Relaxed surfaces of Y7N7In (P4/mmm)

Miller indices refer to the conventional cell with roughly a = 3.4 Å, c = 19.8 Å. A slab's termination, or an adsorbate's site, needn't be the most stable one. Unless it was free, the lattice is the bulk crystal's, which may come from another functional.

A (001) slab (1 In, 7 N and 7 Y atoms), relaxed in r2SCAN with the first 8 atoms held:
15
Lattice="3.4456 0 0 0 3.4456 0 0 0 32.4131" pbc="T T F"
N 0 0 12.547
Y 1.723 1.723 12.543
Y 0 0 14.994
N 1.723 1.723 14.994
N 0 0 17.441
Y 1.723 1.723 17.445
Y 0 0 19.897
N 1.723 1.723 19.923
N 0 0 7.74
Y 1.723 1.723 7.695
Y 0 0 10.086
N 1.723 1.723 10.067
N 0 0 22.273
Y 1.723 1.723 22.307
In 0 0 24.7

A (111) slab (5 In, 35 N and 35 Y atoms), relaxed in r2SCAN with the first 30 atoms held:
75
Lattice="4.8728 0 0 2.4364 19.6897 0 0 0 27.0884" pbc="T T F"
N 2.436 1.524 11.279
Y 4.873 1.528 11.28
Y 2.436 3.961 11.583
N 4.873 3.987 11.586
N 2.436 6.288 11.873
Y 4.873 6.383 11.885
In 2.436 8.79 12.185
Y 4.873 11.196 12.485
N 2.436 11.292 12.497
Y 2.436 13.618 12.787
N 4.873 13.592 12.784
N 2.436 16.056 13.091
Y 4.873 16.051 13.091
Y 2.436 18.484 13.394
N 4.873 18.484 13.394
Y 2.436 1.226 13.697
N 4.873 1.222 13.697
N 2.436 3.686 14.004
Y 4.873 3.66 14.001
N 4.873 5.986 14.291
Y 2.436 6.082 14.303
In 4.873 8.488 14.603
Y 2.436 10.895 14.903
N 4.873 10.99 14.915
N 2.436 13.291 15.202
Y 4.873 13.317 15.205
Y 2.436 15.75 15.509
N 4.873 15.754 15.509
N 2.436 18.182 15.812
Y 4.873 18.182 15.812
Y 4.873 11.926 7.807
N 2.436 12.032 7.865
Y 2.436 14.261 8.02
N 4.873 14.262 8.058
Y 4.873 16.669 8.309
N 2.436 16.731 8.359
Y 2.436 19.079 8.607
N 4.873 19.129 8.651
Y 2.436 1.791 8.912
N 4.873 1.85 8.96
Y 4.873 4.208 9.213
In 4.873 8.813 9.194
N 2.436 4.289 9.254
Y 2.436 6.549 9.553
N 4.873 6.548 9.58
Y 2.436 11.478 10.041
N 4.873 11.643 10.097
Y 4.873 13.947 10.402
N 2.436 13.969 10.392
Y 2.436 16.359 10.674
N 4.873 16.396 10.656
N 2.436 18.814 10.96
Y 4.873 18.786 10.978
N 2.436 0.903 16.149
Y 4.873 0.926 16.11
Y 2.436 3.351 16.387
N 4.873 3.355 16.438
N 2.436 5.657 16.679
Y 4.873 5.83 16.658
N 2.436 10.71 17.258
Y 4.873 10.696 17.273
N 4.873 13.004 17.544
Y 2.436 13.066 17.583
In 2.436 8.549 17.845
N 2.436 15.458 17.835
Y 4.873 15.481 17.876
N 4.873 17.882 18.143
Y 2.436 17.9 18.178
N 4.873 0.631 18.444
Y 2.436 0.629 18.48
N 2.436 3.098 18.745
Y 4.873 3.057 18.759
Y 2.436 5.412 18.959
N 4.873 5.439 18.963
In 4.873 7.693 19.468

A (112) slab (5 In, 35 N and 35 Y atoms), relaxed in r2SCAN with the first 27 atoms held:
75
Lattice="4.8728 0 0 0 20.1368 0 0 0 28.3103" pbc="T T F"
N 0 0.016 12.383
Y 2.436 0.02 12.384
Y 0 10.063 12.378
N 2.436 10.157 12.401
Y 0 2.399 12.978
N 2.436 2.425 12.984
N 0 12.406 12.962
Y 2.436 12.431 12.969
N 0 4.674 13.545
Y 2.436 4.767 13.568
Y 0 14.811 13.562
N 2.436 14.815 13.563
In 0 7.12 14.155
N 0 17.189 14.155
Y 2.436 17.189 14.155
Y 2.436 9.474 14.742
Y 0 19.567 14.748
N 2.436 19.563 14.747
N 0 9.567 14.765
N 0 1.835 15.348
Y 2.436 1.81 15.342
Y 0 11.842 15.333
N 2.436 11.816 15.326
N 2.436 4.084 15.909
Y 0 4.178 15.932
N 0 14.225 15.927
Y 2.436 14.221 15.926
Y 0 11.37 7.761
N 2.436 11.434 7.863
N 0 13.591 8.346
Y 2.436 13.636 8.308
Y 0 16.006 8.888
N 2.436 16.026 8.937
In 0 8.294 9.472
N 0 18.366 9.521
Y 2.436 18.362 9.474
N 0 10.656 9.993
Y 2.436 10.653 10
Y 0 0.584 10.066
N 2.436 0.593 10.114
Y 0 13.043 10.636
N 2.436 13.031 10.606
Y 2.436 2.949 10.658
N 0 2.986 10.697
Y 0 5.246 11.222
N 0 15.406 11.168
Y 2.436 15.409 11.2
N 2.436 5.206 11.283
In 2.436 7.55 11.339
Y 0 17.784 11.794
N 2.436 17.79 11.771
Y 0 16.593 16.516
N 2.436 16.587 16.539
In 2.436 6.691 16.971
N 2.436 9.035 17.027
Y 0 8.995 17.089
N 0 18.971 17.142
Y 2.436 18.969 17.11
N 0 11.255 17.613
Y 0 1.198 17.675
N 2.436 1.21 17.704
Y 2.436 11.292 17.653
N 2.436 13.648 18.196
Y 0 13.657 18.244
N 0 3.585 18.317
Y 2.436 3.588 18.31
In 0 5.947 18.839
N 0 16.012 18.789
Y 2.436 16.016 18.836
Y 0 18.372 19.422
N 2.436 18.352 19.373
Y 2.436 0.605 20.002
N 0 0.65 19.964
N 2.436 2.807 20.447
Y 0 2.871 20.549

A (113) slab (5 In, 35 N and 35 Y atoms), relaxed in r2SCAN with the first 40 atoms held:
75
Lattice="4.8728 0 0 2.4364 20.8608 0 0 0 29.5743" pbc="T T F"
Y 4.873 1.178 11.941
N 2.436 1.202 11.95
Y 4.873 8.86 12.214
N 2.436 8.95 12.248
N 2.436 16.592 12.505
Y 4.873 16.592 12.505
N 4.873 3.374 12.763
Y 2.436 3.464 12.796
Y 2.436 11.146 13.069
N 4.873 11.122 13.06
Y 2.436 18.888 13.364
N 4.873 18.884 13.363
In 4.873 5.735 13.646
N 2.436 13.447 13.93
Y 4.873 13.443 13.928
Y 2.436 0.324 14.223
N 4.873 0.349 14.232
Y 2.436 8.007 14.496
N 4.873 8.097 14.53
Y 2.436 15.739 14.787
N 4.873 15.739 14.787
N 2.436 2.52 15.045
Y 4.873 2.61 15.078
N 2.436 10.268 15.342
Y 4.873 10.293 15.351
N 2.436 18.031 15.645
Y 4.873 18.034 15.646
In 2.436 4.881 15.928
Y 2.436 12.589 16.21
N 4.873 12.593 16.212
Y 2.436 20.331 16.505
N 4.873 20.356 16.514
N 2.436 7.243 16.812
Y 4.873 7.153 16.778
N 2.436 14.885 17.069
Y 4.873 14.885 17.069
N 4.873 1.666 17.327
Y 2.436 1.756 17.36
Y 2.436 9.439 17.633
N 4.873 9.414 17.624
Y 4.873 10.734 7.825
N 2.436 10.759 7.883
Y 2.436 12.917 8.569
N 4.873 12.879 8.603
Y 4.873 15.184 9.423
N 2.436 15.188 9.476
Y 2.436 9.78 9.897
N 4.873 9.87 9.941
N 4.873 17.446 10.318
Y 2.436 17.452 10.275
N 2.436 12.029 10.8
Y 4.873 12.034 10.826
Y 4.873 19.735 11.123
N 2.436 19.712 11.178
In 2.436 6.624 11.529
N 4.873 14.337 11.631
Y 2.436 14.316 11.651
Y 2.436 17.161 17.92
N 4.873 17.166 17.96
In 4.873 3.889 18.18
Y 4.873 11.738 18.446
N 2.436 11.768 18.403
Y 4.873 19.442 18.753
N 2.436 19.465 18.79
Y 2.436 14.024 19.298
N 4.873 14.05 19.262
Y 4.873 0.842 19.689
N 2.436 0.857 19.666
N 2.436 16.302 20.105
Y 4.873 16.291 20.152
In 2.436 3.263 20.323
Y 2.436 18.567 21.005
N 4.873 18.637 20.978
N 2.436 20.717 21.708
Y 4.873 20.751 21.803

A (110) slab (5 In, 35 N and 35 Y atoms), relaxed in r2SCAN:
75
Lattice="4.8728 0 0 0 19.5383 0 0 0 25.0457" pbc="T T F"
In 0 9.769 7.253
Y 0 0 7.691
N 2.436 0 7.731
N 0 2.428 7.739
Y 2.436 2.431 7.693
Y 0 4.868 7.707
N 2.436 4.909 7.734
Y 2.436 7.227 7.738
Y 2.436 12.312 7.738
N 2.436 14.63 7.734
Y 0 14.671 7.707
N 0 17.111 7.739
Y 2.436 17.108 7.693
N 0 7.176 7.819
N 0 12.363 7.819
In 2.436 9.769 10.028
N 0 0 10.06
Y 2.436 0 10.078
Y 0 2.444 10.083
N 2.436 2.436 10.058
N 0 4.89 10.081
Y 2.436 4.879 10.104
N 2.436 7.228 10.08
Y 0 7.347 10.082
Y 0 12.191 10.082
N 2.436 12.31 10.08
N 0 14.649 10.081
Y 2.436 14.659 10.104
Y 0 17.094 10.083
N 2.436 17.102 10.058
Y 0 0 12.523
N 2.436 0 12.523
N 0 2.437 12.523
Y 2.436 2.44 12.523
Y 0 4.905 12.523
N 2.436 4.92 12.523
N 0 7.27 12.523
Y 2.436 7.356 12.523
In 0 9.769 12.523
Y 2.436 12.182 12.523
N 0 12.268 12.523
Y 0 14.634 12.523
N 2.436 14.619 12.523
N 0 17.102 12.523
Y 2.436 17.099 12.523
Y 2.436 4.879 14.942
Y 2.436 14.659 14.942
N 0 0 14.986
Y 2.436 0 14.968
Y 0 2.444 14.963
N 2.436 2.436 14.988
N 0 4.89 14.965
N 2.436 7.228 14.966
Y 0 7.347 14.963
In 2.436 9.769 15.018
Y 0 12.191 14.963
N 2.436 12.31 14.966
N 0 14.649 14.965
Y 0 17.094 14.963
N 2.436 17.102 14.988
N 0 7.176 17.226
N 0 12.363 17.226
N 2.436 0 17.314
N 0 2.428 17.307
Y 0 4.868 17.339
N 2.436 4.909 17.312
Y 2.436 7.227 17.307
Y 2.436 12.312 17.307
N 2.436 14.63 17.312
Y 0 14.671 17.339
N 0 17.111 17.307
Y 0 0 17.355
Y 2.436 2.431 17.352
Y 2.436 17.108 17.352
In 0 9.769 17.793

A (211) slab (7 In, 49 N and 49 Y atoms), relaxed in r2SCAN with the first 39 atoms held:
105
Lattice="7.7046 0 0 -3.0819 19.599 0 0 0 26.4323" pbc="T T F"
N 5.393 0.545 11.3
In 0 10.345 11.3
N 0 7.831 11.498
Y 2.311 17.701 11.492
Y 0 5.494 11.682
N 2.311 15.23 11.687
N 0 3.045 11.875
Y 2.311 12.823 11.877
Y 0 0.606 12.068
Y 2.311 7.988 12.258
N 4.623 17.765 12.26
N 2.311 5.581 12.448
Y 4.623 15.317 12.453
Y 2.311 3.11 12.643
N 4.623 12.979 12.638
N 2.311 0.666 12.836
In 4.623 10.466 12.836
N 4.623 7.952 13.034
Y -0.77 17.822 13.029
Y 4.623 5.615 13.218
N -0.77 15.351 13.223
N 4.623 3.166 13.412
Y -0.77 12.944 13.413
Y 4.623 0.727 13.604
Y -0.77 8.109 13.795
N 1.541 17.886 13.796
N -0.77 5.702 13.984
Y 1.541 15.438 13.989
Y 6.934 3.231 14.179
N 1.541 13.101 14.174
N 6.934 0.787 14.372
In 1.541 10.587 14.372
N 1.541 8.073 14.57
Y 3.852 17.943 14.565
Y 1.541 5.736 14.755
N 3.852 15.472 14.76
N 1.541 3.287 14.948
Y 3.852 13.065 14.949
Y 1.541 0.848 15.14
Y 4.039 7.493 7.822
N 4.094 5.278 7.958
Y 4.087 2.727 8.078
N 4.091 0.353 8.31
In -1.419 10.083 8.443
Y 0.997 17.482 8.434
N 6.136 7.736 8.577
Y 6.213 5.245 8.72
N 0.987 15.044 8.699
Y 0.884 12.804 8.817
N 6.152 2.84 8.896
In 3.195 10.52 8.966
Y 6.2 0.376 9.068
Y 0.715 7.731 9.328
N 3.071 17.537 9.258
Y 3.124 15.108 9.443
N 0.699 5.382 9.485
N 3.022 12.726 9.623
Y 0.686 2.854 9.654
N 0.697 0.45 9.873
N 3.076 7.661 9.868
Y 3.036 5.332 10.037
Y -2.387 17.598 10.028
N 3.064 2.907 10.135
N 5.316 15.125 10.249
Y 3.04 0.472 10.362
Y 5.324 12.771 10.419
N -0.015 17.644 10.485
Y 5.343 7.882 10.817
Y -0.043 15.229 10.795
N 5.399 5.442 10.939
N -0.034 12.895 10.899
Y 5.368 2.986 11.17
N -1.546 18.021 15.267
Y 3.947 8.207 15.491
Y -1.504 15.544 15.5
N -1.538 13.183 15.604
N 3.858 5.829 15.698
Y 3.889 3.355 15.894
N 6.267 8.086 15.935
In -1.531 10.689 16.047
N 3.852 0.956 16.076
Y 6.239 5.824 16.227
N 6.234 3.412 16.345
Y 0.814 18.086 16.264
N 0.78 15.682 16.416
Y 6.227 0.953 16.608
Y 0.868 13.232 16.717
N 3.146 18.207 16.718
Y 0.752 8.316 16.753
N 0.78 5.95 16.977
N 3.165 13.46 17.04
Y 3.165 15.68 16.991
Y 0.72 3.447 17.19
N 0.761 1.06 17.349
N 2.904 8.249 17.543
Y -2.362 18.18 17.553
N -2.334 15.798 17.706
Y 2.852 5.91 17.809
N 2.842 3.564 17.914
Y 5.365 13.286 17.902
Y 2.837 1.076 18.184
N -0.248 18.373 18.266
In 3.765 10.008 18.454
N -0.296 13.694 18.515
Y -0.26 15.844 18.552

A (212) slab (7 In, 49 N and 49 Y atoms), relaxed in r2SCAN with the first 41 atoms held:
105
Lattice="7.7046 0 0 1.5409 19.7799 0 0 0 27.4672" pbc="T T F"
Y 3.082 0.96 11.823
N 5.393 5.95 11.816
In 7.705 10.85 11.823
N 2.311 15.751 11.83
Y 5.393 3.502 12.203
N 7.705 8.36 12.216
Y 2.311 13.366 12.207
N 4.623 18.323 12.205
N 5.393 1.08 12.585
Y 7.705 6.044 12.582
Y 4.623 15.897 12.587
N 7.705 3.618 12.964
Y 2.311 8.575 12.962
N 4.623 13.581 12.953
Y 6.934 18.439 12.966
Y 7.705 1.2 13.346
N 2.311 6.19 13.339
In 4.623 11.09 13.346
N 6.934 15.991 13.353
Y 2.311 3.742 13.725
N 4.623 8.6 13.738
Y 6.934 13.606 13.729
N 1.541 18.563 13.727
N 2.311 1.32 14.107
Y 4.623 6.284 14.104
Y 1.541 16.137 14.11
N 4.623 3.858 14.486
Y 6.934 8.815 14.485
N 1.541 13.821 14.475
Y 3.852 18.679 14.489
Y 4.623 1.441 14.868
N 6.934 6.43 14.861
In 1.541 11.33 14.868
N 3.852 16.231 14.875
Y 6.934 3.982 15.247
N 6.164 18.803 15.249
N 1.541 8.84 15.261
Y 3.852 13.846 15.251
N 6.934 1.561 15.629
Y 1.541 6.524 15.626
Y 6.164 16.377 15.632
N 1.762 7.403 7.938
Y 1.772 5.264 8.069
N 1.784 2.801 8.547
Y 3.756 7.877 8.57
Y 1.782 0.488 8.816
N 3.88 5.431 8.9
In 6.114 10.27 8.933
Y 3.901 3.03 9.238
N 6.07 8.069 9.32
N 3.311 17.82 9.296
In 2.764 11.231 9.436
N 3.864 0.593 9.633
Y 6.076 5.585 9.611
Y 3.298 15.47 9.615
Y 0.764 8.033 9.786
Y 5.443 17.971 9.988
N 6.095 3.158 10.053
N 3.258 13.218 10.076
N 0.721 5.626 10.187
Y 6.097 0.727 10.372
N 5.389 15.524 10.389
Y 0.719 3.225 10.526
N 3.078 8.07 10.776
Y 5.449 13.167 10.761
N 7.637 18.116 10.818
N 0.761 0.794 10.897
Y 3.047 5.791 11.104
Y 7.653 15.667 11.158
Y 2.274 18.184 11.3
N 3.089 3.365 11.497
Y 5.37 8.323 11.502
N 7.609 13.451 11.614
Y 3.922 8.988 15.927
Y 8.503 18.921 15.947
N 6.142 14.106 16.062
N 1.548 4.129 16.2
N 3.91 6.659 16.256
In 6.031 11.468 16.448
N 8.478 16.508 16.365
Y 1.582 1.718 16.549
Y 3.916 4.219 16.689
N 6.213 9.023 16.667
Y 8.452 14.066 16.724
N 3.92 1.788 17.033
N 3.098 19.071 16.967
Y 6.112 6.736 17.077
Y 3.127 16.664 17.275
Y 5.472 19.18 17.443
N 6.177 4.331 17.452
Y 8.304 9.104 17.458
N 3.054 14.227 17.685
Y 6.127 1.922 17.839
N 0.561 6.895 17.763
N 5.438 16.7 17.812
In 3.15 11.84 17.943
Y 0.554 4.471 18.241
Y 5.532 14.381 18.2
N 7.721 19.301 18.196
N 0.545 2.02 18.579
Y 7.649 16.918 18.556
N 7.723 14.621 18.859
Y 2.083 19.444 19.003
N 2.085 16.925 19.327
Y 1.995 14.745 19.688
